Relaxed crystal structures

Na4Ge2Si3O12 (R-3c), relaxed in r2SCAN:
{"group": "R-3c", "cell": {"a": 8.69, "c": 21.206}, "sites": [["Na", "6b", 0, 0, 0], ["Na", "18e", 0.3722, 0, 0.25], ["Ge", "12c", 0, 0, 0.1447], ["Si", "18e", 0.7141, 0, 0.25], ["O", "36f", 0.0275, 0.1842, 0.4126], ["O", "36f", 0.038, 0.2006, 0.6881]]}

K4Sn2Si3O12 (R-3c), relaxed in r2SCAN:
{"group": "R-3c", "cell": {"a": 9.233, "c": 22.869}, "sites": [["K", "6b", 0, 0, 0], ["K", "18e", 0.3482, 0, 0.25], ["Sn", "12c", 0, 0, 0.1506], ["Si", "18e", 0.7034, 0, 0.25], ["O", "36f", 0.0144, 0.1846, 0.4069], ["O", "36f", 0.0351, 0.2097, 0.6936]]}

Li4Hf2Si3O12 (R-3c), relaxed in r2SCAN:
{"group": "R-3c", "cell": {"a": 9.177, "c": 20.474}, "sites": [["Li", "6b", 0, 0, 0], ["Li", "18e", 0.4158, 0, 0.25], ["Hf", "12c", 0, 0, 0.1434], ["Si", "18e", 0.698, 0, 0.25], ["O", "36f", 0.0022, 0.1745, 0.4241], ["O", "36f", 0.0021, 0.2002, 0.6857]]}

Na4Hf2Si3O12 (R-3c), relaxed in r2SCAN:
{"group": "R-3c", "cell": {"a": 9.181, "c": 21.951}, "sites": [["Na", "6b", 0, 0, 0], ["Na", "18e", 0.3671, 0, 0.25], ["Hf", "12c", 0, 0, 0.1458], ["Si", "18e", 0.703, 0, 0.25], ["O", "36f", 0.0182, 0.1842, 0.4165], ["O", "36f", 0.0138, 0.2002, 0.6901]]}

K4Sn2Si3O12 (R-3c), relaxed in PBE0:
{"group": "R-3c", "cell": {"a": 9.227, "c": 22.902}, "sites": [["K", "6b", 0, 0, 0], ["K", "18e", 0.3491, 0, 0.25], ["Sn", "12c", 0, 0, 0.1508], ["Si", "18e", 0.7042, 0, 0.25], ["O", "36f", 0.0152, 0.1853, 0.4065], ["O", "36f", 0.0356, 0.209, 0.6939]]}

Li4Sn2Si3O12 (R-3c), relaxed in r2SCAN:
{"group": "R-3c", "cell": {"a": 9.08, "c": 20.313}, "sites": [["Li", "6b", 0, 0, 0], ["Li", "18e", 0.4146, 0, 0.25], ["Sn", "12c", 0, 0, 0.1423], ["Si", "18e", 0.7008, 0, 0.25], ["O", "36f", 0.005, 0.175, 0.424], ["O", "36f", 0.0076, 0.204, 0.684]]}

K4Ge2Si3O12 (R-3c), relaxed in r2SCAN:
{"group": "R-3c", "cell": {"a": 8.925, "c": 22.111}, "sites": [["K", "6b", 0, 0, 0], ["K", "18e", 0.3508, 0, 0.25], ["Ge", "12c", 0, 0, 0.1503], ["Si", "18e", 0.7088, 0, 0.25], ["O", "36f", 0.016, 0.1823, 0.405], ["O", "36f", 0.0352, 0.1987, 0.6921]]}

Li4Ge2Si3O12 (R-3c), relaxed in r2SCAN:
{"group": "R-3c", "cell": {"a": 8.643, "c": 19.976}, "sites": [["Li", "6b", 0, 0, 0], ["Li", "18e", 0.411, 0, 0.25], ["Ge", "12c", 0, 0, 0.1387], ["Si", "18e", 0.7133, 0, 0.25], ["O", "36f", 0.0191, 0.1788, 0.4224], ["O", "36f", 0.0167, 0.1942, 0.6825]]}

Na4Sn2Si3O12 (R-3c), relaxed in r2SCAN:
{"group": "R-3c", "cell": {"a": 9.071, "c": 21.817}, "sites": [["Na", "6b", 0, 0, 0], ["Na", "18e", 0.3686, 0, 0.25], ["Sn", "12c", 0, 0, 0.1456], ["Si", "18e", 0.7054, 0, 0.25], ["O", "36f", 0.0203, 0.1839, 0.4157], ["O", "36f", 0.0241, 0.2066, 0.6891]]}
